Relaxed structures: P63mc ZnO(0001)A on Pnma Ca3SiO(110)

8 cells of ZnO(0001)A on 1 of Ca3SiO(110), with [11-20] along [001]; the film is strained by +2.9% and +2.6% in the plane and −2.9% along its normal. The learned potential PET-MAD placed the film on the substrate, for up to three pairs of terminations. DFT then relaxed up to 6 Å on each side of the interface, with the rest of the substrate held and the rest of the film rigid, and the same atoms of each slab alone.

The strained slab of P63mc ZnO(0001)A alone (72 O and 72 Zn atoms), relaxed in r2SCAN+rVV10:
144
Lattice="6.652 0 0 0 11.4833 0 0 0 34.56" pbc="T T F"
Zn 1.734 1.145 6.661
Zn 5.105 1.144 6.661
Zn 3.42 4.054 6.662
Zn 1.778 6.886 6.661
Zn 5.06 6.887 6.661
Zn 0.094 9.796 6.661
O 3.42 2.111 6.842
O 0.093 7.853 6.842
O 0.093 2.031 6.871
O 1.827 5.021 6.871
O 5.012 5.022 6.871
O 3.419 7.772 6.871
O 1.686 10.764 6.87
O 5.153 10.763 6.871
Zn 0.093 2.162 8.813
Zn 1.709 4.952 8.812
Zn 5.128 4.953 8.812
Zn 3.419 7.903 8.813
Zn 1.802 10.694 8.812
Zn 5.035 10.694 8.812
Zn 3.419 2.109 8.945
Zn 0.093 7.851 8.945
O 1.758 1.156 9.396
O 5.08 1.155 9.396
O 0.093 4.026 9.44
O 3.419 4.024 9.396
O 1.753 6.897 9.396
O 5.084 6.898 9.396
O 0.093 9.765 9.396
O 3.418 9.767 9.44
Zn 1.756 1.15 11.388
Zn 5.082 1.15 11.388
Zn 0.093 4.021 11.388
Zn 3.419 4.021 11.388
Zn 1.756 6.892 11.388
Zn 5.082 6.892 11.388
Zn 0.093 9.762 11.388
Zn 3.419 9.762 11.388
O 0.092 2.104 11.922
O 3.418 2.104 11.922
O 1.755 4.975 11.922
O 5.081 4.975 11.922
O 0.092 7.846 11.922
O 3.418 7.846 11.922
O 1.755 10.717 11.922
O 5.081 10.717 11.922
Zn 0.093 2.106 13.914
Zn 3.419 2.106 13.914
Zn 1.756 4.977 13.914
Zn 5.082 4.977 13.914
Zn 0.093 7.847 13.914
Zn 3.419 7.847 13.914
Zn 1.756 10.718 13.914
Zn 5.082 10.718 13.914
O 1.756 1.152 14.447
O 5.082 1.152 14.447
O 0.093 4.023 14.447
O 3.419 4.023 14.447
O 1.756 6.894 14.447
O 5.082 6.894 14.447
O 0.093 9.765 14.447
O 3.419 9.765 14.447
Zn 1.756 1.15 16.437
Zn 5.082 1.15 16.437
Zn 0.093 4.021 16.437
Zn 3.419 4.021 16.437
Zn 1.756 6.892 16.437
Zn 5.082 6.892 16.437
Zn 0.093 9.762 16.437
Zn 3.419 9.762 16.437
O 0.092 2.104 16.971
O 3.418 2.104 16.971
O 1.755 4.975 16.971
O 5.081 4.975 16.971
O 0.092 7.846 16.971
O 3.418 7.846 16.971
O 1.755 10.717 16.971
O 5.081 10.717 16.971
Zn 0.093 2.106 18.963
Zn 3.419 2.106 18.963
Zn 1.756 4.977 18.963
Zn 5.082 4.977 18.963
Zn 0.093 7.847 18.963
Zn 3.419 7.847 18.963
Zn 1.756 10.718 18.963
Zn 5.082 10.718 18.963
O 1.756 1.152 19.496
O 5.082 1.152 19.496
O 0.093 4.023 19.496
O 3.419 4.023 19.496
O 1.756 6.894 19.496
O 5.082 6.894 19.496
O 0.093 9.765 19.496
O 3.419 9.765 19.496
Zn 1.756 1.15 21.486
Zn 5.082 1.15 21.486
Zn 0.093 4.021 21.486
Zn 3.419 4.021 21.486
Zn 1.756 6.892 21.486
Zn 5.082 6.892 21.486
Zn 0.093 9.762 21.486
Zn 3.419 9.762 21.486
O 0.092 2.104 22.02
O 3.418 2.104 22.02
O 1.755 4.975 22.02
O 5.081 4.975 22.02
O 0.092 7.846 22.02
O 3.418 7.846 22.02
O 1.755 10.717 22.02
O 5.081 10.717 22.02
Zn 0.064 2.088 24.011
Zn 3.447 2.087 24.011
Zn 1.756 5.007 24.012
Zn 5.082 4.975 23.97
Zn 0.121 7.829 24.011
Zn 3.39 7.83 24.011
Zn 1.756 10.716 23.97
Zn 5.082 10.749 24.012
O 1.756 1.153 24.484
O 0.095 4.021 24.486
O 3.418 4.021 24.486
O 5.082 6.894 24.484
O 0.092 9.762 24.486
O 3.421 9.763 24.486
O 5.082 1.151 24.72
O 1.756 6.893 24.72
Zn 1.757 1.01 26.437
Zn 3.544 4.093 26.44
Zn 6.624 4.094 26.44
Zn 5.083 6.751 26.437
Zn 0.218 9.835 26.44
Zn 3.298 9.835 26.44
Zn 5.083 1.152 26.764
Zn 1.757 6.893 26.764
O 5.083 4.977 27.047
O 1.757 10.719 27.047
O 0.196 2.168 27.138
O 3.315 2.167 27.143
O 1.757 4.86 27.141
O 3.522 7.909 27.138
O 6.641 7.909 27.143
O 5.083 10.602 27.141
Zn 1.758 3.064 27.923
Zn 5.084 8.805 27.923

The interface (54 Ca, 90 O, 18 Si and 72 Zn atoms), relaxed in r2SCAN+rVV10:
234
Lattice="6.652 0 0 0 11.4833 0 0 0 60.48" pbc="T T F"
Ca 6.238 1.861 6.62
Si 3.186 1.901 6.742
Ca 2.053 4.591 6.664
Ca 2.104 10.756 6.866
O 0.124 0.063 7.903
O 3.289 5.671 8.028
Ca 4.994 6.782 8.83
Ca 4.731 0.597 9.134
Ca 3.77 3.776 9.145
Si 0.106 4.017 9.169
Ca 1.466 1.346 9.263
Ca 1.819 6.603 9.402
Si 3.232 9.46 9.359
Ca 0.169 9.737 9.357
O 6.62 7.683 10.484
O 3.323 1.916 10.596
Ca 1.708 3.085 11.824
Ca 6.383 5.743 11.828
Ca 4.926 8.675 11.785
Ca 3.094 0.001 11.902
Si 6.611 0.015 11.935
Ca 4.945 2.76 12.015
Si 3.347 5.743 11.984
Ca 1.626 8.478 12.006
O 0 3.819 13.242
O 3.326 9.56 13.242
Ca 1.707 4.877 14.47
Ca 4.945 10.67 14.542
Ca 0.218 1.904 14.593
Si 3.329 1.915 14.609
Si 0.003 7.638 14.582
Ca 3.544 7.649 14.598
Ca 1.619 10.366 14.649
Ca 5.033 4.675 14.722
O 3.326 5.734 15.949
O 0 11.476 15.949
Ca 5.033 1.102 17.25
Ca 1.619 6.793 17.177
Ca 3.108 3.819 17.301
Si 6.649 3.83 17.316
Si 3.323 9.553 17.289
Ca 6.434 9.564 17.305
Ca 1.707 0.798 17.356
Ca 4.945 6.591 17.429
O 3.326 1.907 18.656
O 0 7.649 18.656
Ca 1.707 8.708 19.884
Ca 4.945 3.017 19.957
Ca 0.218 5.734 20.008
Si 3.329 5.745 20.023
Si 0.003 11.468 19.997
Ca 3.544 11.479 20.012
Ca 1.619 2.713 20.063
Ca 5.033 8.506 20.136
O 0 3.823 21.363
O 3.326 9.564 21.363
Ca 1.619 10.623 22.591
Si 3.323 1.9 22.704
Ca 6.434 1.911 22.719
Ca 5.033 4.933 22.664
Ca 3.108 7.649 22.715
Si 6.649 7.66 22.73
Ca 1.707 4.628 22.77
Ca 4.945 10.421 22.843
O 3.326 5.738 24.071
O 0 11.479 24.071
Si 3.304 9.546 25.336
Si 0.021 3.83 25.389
Ca 1.633 6.639 25.419
Ca 4.932 6.864 25.37
Ca 0.182 9.569 25.428
Ca 4.908 0.788 25.522
Ca 1.622 1.055 25.457
Ca 3.505 3.825 25.492
O 3.328 1.915 26.816
O 6.648 7.66 26.797
Ca 6.552 5.626 27.919
Si 3.299 5.862 27.868
Si 0.027 11.367 27.913
Ca 4.955 8.805 28.108
Ca 5.187 2.541 28.242
Ca 1.747 8.565 28.205
Ca 1.74 3.06 28.278
Ca 3.078 0.023 28.432
O 3.322 9.525 29.362
O 6.393 4.042 29.474
Ca 4.411 4.955 30.365
Si 3.374 2.072 30.492
Ca 3.496 9.589 31.598
Ca 0.364 3.587 31.676
Zn 1.914 0.925 32.121
Zn 5.033 0.992 32.093
Zn 3.423 3.447 32.497
Zn 0.166 9.626 32.519
O 5.124 4.755 32.612
O 0.151 1.665 32.739
Zn 1.885 6.637 32.684
O 1.812 10.512 32.735
O 5.188 10.538 32.71
O 1.938 4.749 32.84
O 3.542 7.59 32.755
O 0.239 7.662 32.797
Zn 5.227 6.674 32.878
O 3.488 1.656 33.245
Zn 0.176 1.809 34.692
Zn 5.195 4.622 34.73
Zn 1.877 10.545 34.731
Zn 5.135 10.551 34.708
Zn 1.834 4.675 34.838
Zn 3.504 7.706 34.833
Zn 0.225 7.679 34.936
Zn 3.507 1.8 35.113
O 5.189 6.636 35.19
O 0.178 3.746 35.311
O 3.529 3.81 35.35
O 1.869 6.659 35.288
O 0.177 9.572 35.292
O 3.511 9.57 35.327
O 1.776 0.89 35.401
O 5.231 0.887 35.402
Zn 1.852 0.915 37.333
Zn 5.178 0.915 37.333
Zn 0.189 3.785 37.333
Zn 3.515 3.785 37.333
Zn 1.852 6.656 37.333
Zn 5.178 6.656 37.333
Zn 0.189 9.527 37.333
Zn 3.515 9.527 37.333
O 0.189 1.869 37.866
O 3.515 1.869 37.866
O 1.852 4.74 37.866
O 5.178 4.74 37.866
O 0.189 7.61 37.866
O 3.515 7.61 37.866
O 1.852 10.481 37.866
O 5.178 10.481 37.866
Zn 0.189 1.87 39.858
Zn 3.515 1.87 39.858
Zn 1.852 4.741 39.858
Zn 5.178 4.741 39.858
Zn 0.189 7.612 39.858
Zn 3.515 7.612 39.858
Zn 1.852 10.483 39.858
Zn 5.178 10.483 39.858
O 1.852 0.917 40.391
O 5.178 0.917 40.391
O 0.19 3.787 40.391
O 3.515 3.787 40.391
O 1.852 6.658 40.391
O 5.178 6.658 40.391
O 0.19 9.529 40.391
O 3.515 9.529 40.391
Zn 1.852 0.915 42.382
Zn 5.178 0.915 42.382
Zn 0.189 3.785 42.382
Zn 3.515 3.785 42.382
Zn 1.852 6.656 42.382
Zn 5.178 6.656 42.382
Zn 0.189 9.527 42.382
Zn 3.515 9.527 42.382
O 0.189 1.869 42.915
O 3.515 1.869 42.915
O 1.852 4.74 42.915
O 5.178 4.74 42.915
O 0.189 7.61 42.915
O 3.515 7.61 42.915
O 1.852 10.481 42.915
O 5.178 10.481 42.915
Zn 0.189 1.87 44.907
Zn 3.515 1.87 44.907
Zn 1.852 4.741 44.907
Zn 5.178 4.741 44.907
Zn 0.189 7.612 44.907
Zn 3.515 7.612 44.907
Zn 1.852 10.483 44.907
Zn 5.178 10.483 44.907
O 1.852 0.917 45.44
O 5.178 0.917 45.44
O 0.19 3.787 45.44
O 3.515 3.787 45.44
O 1.852 6.658 45.44
O 5.178 6.658 45.44
O 0.19 9.529 45.44
O 3.515 9.529 45.44
Zn 1.852 0.915 47.431
Zn 5.178 0.915 47.431
Zn 0.189 3.785 47.431
Zn 3.515 3.785 47.431
Zn 1.852 6.656 47.431
Zn 5.178 6.656 47.431
Zn 0.189 9.527 47.431
Zn 3.515 9.527 47.431
O 0.189 1.869 47.964
O 3.515 1.869 47.964
O 1.852 4.74 47.964
O 5.178 4.74 47.964
O 0.189 7.61 47.964
O 3.515 7.61 47.964
O 1.852 10.481 47.964
O 5.178 10.481 47.964
Zn 5.178 4.739 49.914
Zn 1.852 10.481 49.914
Zn 0.161 1.853 49.955
Zn 3.544 1.852 49.955
Zn 1.852 4.772 49.956
Zn 0.218 7.594 49.955
Zn 3.487 7.594 49.955
Zn 5.178 10.514 49.956
O 1.853 0.917 50.429
O 0.192 3.786 50.43
O 3.514 3.785 50.431
O 5.179 6.659 50.429
O 0.188 9.527 50.431
O 3.518 9.527 50.43
O 5.179 0.916 50.664
O 1.853 6.658 50.664
Zn 1.854 0.774 52.381
Zn 0.068 3.858 52.384
Zn 3.64 3.857 52.384
Zn 5.18 6.516 52.381
Zn 0.314 9.599 52.384
Zn 3.394 9.6 52.384
Zn 5.179 0.916 52.709
Zn 1.853 6.658 52.709
O 5.18 4.742 52.991
O 1.854 10.483 52.991
O 0.293 1.932 53.082
O 3.411 1.932 53.088
O 1.854 4.625 53.086
O 0.085 7.673 53.088
O 3.619 7.674 53.082
O 5.18 10.366 53.086
Zn 1.854 2.828 53.867
Zn 5.18 8.57 53.867

The interface (54 Ca, 90 O, 18 Si and 72 Zn atoms), relaxed in r2SCAN+rVV10:
234
Lattice="6.652 0 0 0 11.4833 0 0 0 60.48" pbc="T T F"
Ca 2.184 4.585 6.65
Si 3.314 1.906 6.722
Ca 6.296 1.978 6.799
Ca 4.345 10.701 6.956
O 6.353 0.02 7.973
O 3.296 5.637 8.117
Ca 1.757 0.983 9.035
Ca 4.987 6.734 8.973
Ca 3.722 3.723 9.221
Ca 0.248 9.638 9.231
Si 0.124 3.856 9.304
Ca 1.812 6.502 9.508
Si 3.33 9.512 9.469
Ca 5.059 0.787 9.644
O 0.019 7.655 10.556
O 3.331 1.882 10.698
Ca 1.633 2.977 11.828
Ca 6.41 5.728 11.947
Ca 5.002 8.704 11.885
Ca 3.059 11.475 12.032
Ca 4.945 2.76 12.124
Si 3.358 5.72 12.069
Ca 1.677 8.475 12.063
Si 0.006 11.464 12.069
O 0 3.819 13.352
O 3.326 9.56 13.352
Ca 1.707 4.877 14.579
Ca 0.218 1.904 14.703
Si 3.329 1.915 14.719
Si 0.003 7.638 14.692
Ca 3.544 7.649 14.708
Ca 4.945 10.67 14.652
Ca 5.033 4.675 14.831
Ca 1.619 10.366 14.758
O 3.326 5.734 16.059
O 0 11.476 16.059
Ca 1.619 6.793 17.286
Ca 5.033 1.102 17.359
Ca 3.108 3.819 17.41
Si 6.649 3.83 17.426
Si 3.323 9.553 17.399
Ca 6.434 9.564 17.415
Ca 1.707 0.798 17.466
Ca 4.945 6.591 17.538
O 3.326 1.907 18.766
O 0 7.649 18.766
Ca 1.707 8.708 19.994
Ca 4.945 3.017 20.066
Ca 0.218 5.734 20.117
Si 3.329 5.745 20.133
Si 0.003 11.468 20.106
Ca 3.544 11.479 20.122
Ca 1.619 2.713 20.173
Ca 5.033 8.506 20.245
O 0 3.823 21.473
O 3.326 9.564 21.473
Ca 1.619 10.623 22.701
Si 3.323 1.9 22.813
Ca 6.434 1.911 22.829
Ca 5.033 4.933 22.773
Ca 3.108 7.649 22.824
Si 6.649 7.66 22.84
Ca 1.707 4.628 22.88
Ca 4.945 10.421 22.952
O 3.326 5.738 24.18
O 0 11.479 24.18
Ca 1.627 1.033 25.527
Si 0.009 3.836 25.496
Ca 3.486 3.789 25.477
Ca 4.971 6.775 25.54
Ca 0.166 9.513 25.526
Si 3.32 9.531 25.467
Ca 4.955 0.813 25.589
Ca 1.65 6.578 25.628
O 3.346 1.925 26.82
O 0.014 7.586 26.993
Si 0.011 11.326 27.91
Si 3.386 5.824 28.092
Ca 5.05 2.841 28.209
Ca 1.853 3.112 28.296
Ca 6.521 5.594 28.311
Ca 1.75 8.566 28.346
Ca 4.952 8.715 28.258
Ca 3.221 11.468 28.305
O 3.332 9.575 29.438
O 0.051 3.559 29.521
Ca 0.089 1.175 30.402
Si 3.403 1.921 30.51
Ca 3.408 9.937 31.64
Ca 0.075 4.064 31.763
Zn 3.396 3.909 32.036
Zn 2.014 1.264 32.443
Zn 4.803 1.269 32.433
Zn 5.014 6.915 32.532
Zn 1.801 6.913 32.562
O 0.082 1.957 32.655
O 1.845 5.034 32.733
O 4.955 5.036 32.726
Zn 0.082 9.812 32.717
O 0.081 7.858 32.754
O 3.408 7.928 32.765
O 1.697 10.803 32.836
O 5.121 10.809 32.831
O 3.41 2.311 33.326
Zn 0.082 2.11 34.696
Zn 1.758 4.926 34.733
Zn 5.053 4.932 34.727
Zn 3.414 7.913 34.812
Zn 1.781 10.762 34.832
Zn 5.037 10.765 34.828
Zn 0.08 7.831 34.903
Zn 3.41 2.17 35.19
O 0.079 4.018 35.286
O 1.757 6.901 35.283
O 5.061 6.899 35.29
O 0.082 9.764 35.292
O 1.694 1.16 35.382
O 5.124 1.16 35.383
O 3.408 4.148 35.427
O 3.41 9.792 35.361
Zn 1.747 1.165 37.343
Zn 5.073 1.165 37.343
Zn 0.084 4.036 37.343
Zn 3.41 4.036 37.343
Zn 1.747 6.907 37.343
Zn 5.073 6.907 37.343
Zn 0.084 9.778 37.343
Zn 3.41 9.778 37.343
O 0.084 2.12 37.877
O 3.41 2.12 37.877
O 1.747 4.99 37.877
O 5.073 4.99 37.877
O 0.084 7.861 37.877
O 3.41 7.861 37.877
O 1.747 10.732 37.877
O 5.073 10.732 37.877
Zn 0.084 2.121 39.868
Zn 3.41 2.121 39.868
Zn 1.747 4.992 39.868
Zn 5.073 4.992 39.868
Zn 0.084 7.863 39.868
Zn 3.41 7.863 39.868
Zn 1.747 10.734 39.868
Zn 5.073 10.734 39.868
O 1.747 1.167 40.401
O 5.074 1.167 40.401
O 0.085 4.038 40.401
O 3.41 4.038 40.401
O 1.747 6.909 40.401
O 5.074 6.909 40.401
O 0.085 9.78 40.401
O 3.41 9.78 40.401
Zn 1.747 1.165 42.392
Zn 5.073 1.165 42.392
Zn 0.084 4.036 42.392
Zn 3.41 4.036 42.392
Zn 1.747 6.907 42.392
Zn 5.073 6.907 42.392
Zn 0.084 9.778 42.392
Zn 3.41 9.778 42.392
O 0.084 2.12 42.926
O 3.41 2.12 42.926
O 1.747 4.99 42.926
O 5.073 4.99 42.926
O 0.084 7.861 42.926
O 3.41 7.861 42.926
O 1.747 10.732 42.926
O 5.073 10.732 42.926
Zn 0.084 2.121 44.917
Zn 3.41 2.121 44.917
Zn 1.747 4.992 44.917
Zn 5.073 4.992 44.917
Zn 0.084 7.863 44.917
Zn 3.41 7.863 44.917
Zn 1.747 10.734 44.917
Zn 5.073 10.734 44.917
O 1.747 1.167 45.45
O 5.074 1.167 45.45
O 0.085 4.038 45.45
O 3.41 4.038 45.45
O 1.747 6.909 45.45
O 5.074 6.909 45.45
O 0.085 9.78 45.45
O 3.41 9.78 45.45
Zn 1.747 1.165 47.441
Zn 5.073 1.165 47.441
Zn 0.084 4.036 47.441
Zn 3.41 4.036 47.441
Zn 1.747 6.907 47.441
Zn 5.073 6.907 47.441
Zn 0.084 9.778 47.441
Zn 3.41 9.778 47.441
O 0.084 2.12 47.975
O 3.41 2.12 47.975
O 1.747 4.99 47.975
O 5.073 4.99 47.975
O 0.084 7.861 47.975
O 3.41 7.861 47.975
O 1.747 10.732 47.975
O 5.073 10.732 47.975
Zn 5.073 4.99 49.924
Zn 1.747 10.732 49.924
Zn 0.056 2.104 49.966
Zn 3.439 2.103 49.966
Zn 1.748 5.023 49.966
Zn 0.113 7.844 49.966
Zn 3.382 7.845 49.966
Zn 5.074 10.764 49.966
O 1.748 1.168 50.439
O 0.087 4.036 50.44
O 3.409 4.036 50.441
O 5.074 6.91 50.439
O 0.083 9.778 50.441
O 3.413 9.778 50.44
O 5.074 1.167 50.675
O 1.748 6.908 50.675
Zn 1.749 1.025 52.392
Zn 3.535 4.108 52.395
Zn 6.615 4.109 52.395
Zn 5.075 6.767 52.392
Zn 0.209 9.85 52.395
Zn 3.289 9.851 52.395
Zn 5.074 1.167 52.719
Zn 1.748 6.909 52.719
O 5.075 4.993 53.001
O 1.749 10.734 53.001
O 0.188 2.183 53.092
O 3.306 2.183 53.098
O 1.749 4.875 53.096
O 3.514 7.925 53.092
O 6.632 7.924 53.098
O 5.075 10.617 53.096
Zn 1.749 3.079 53.877
Zn 5.075 8.821 53.877
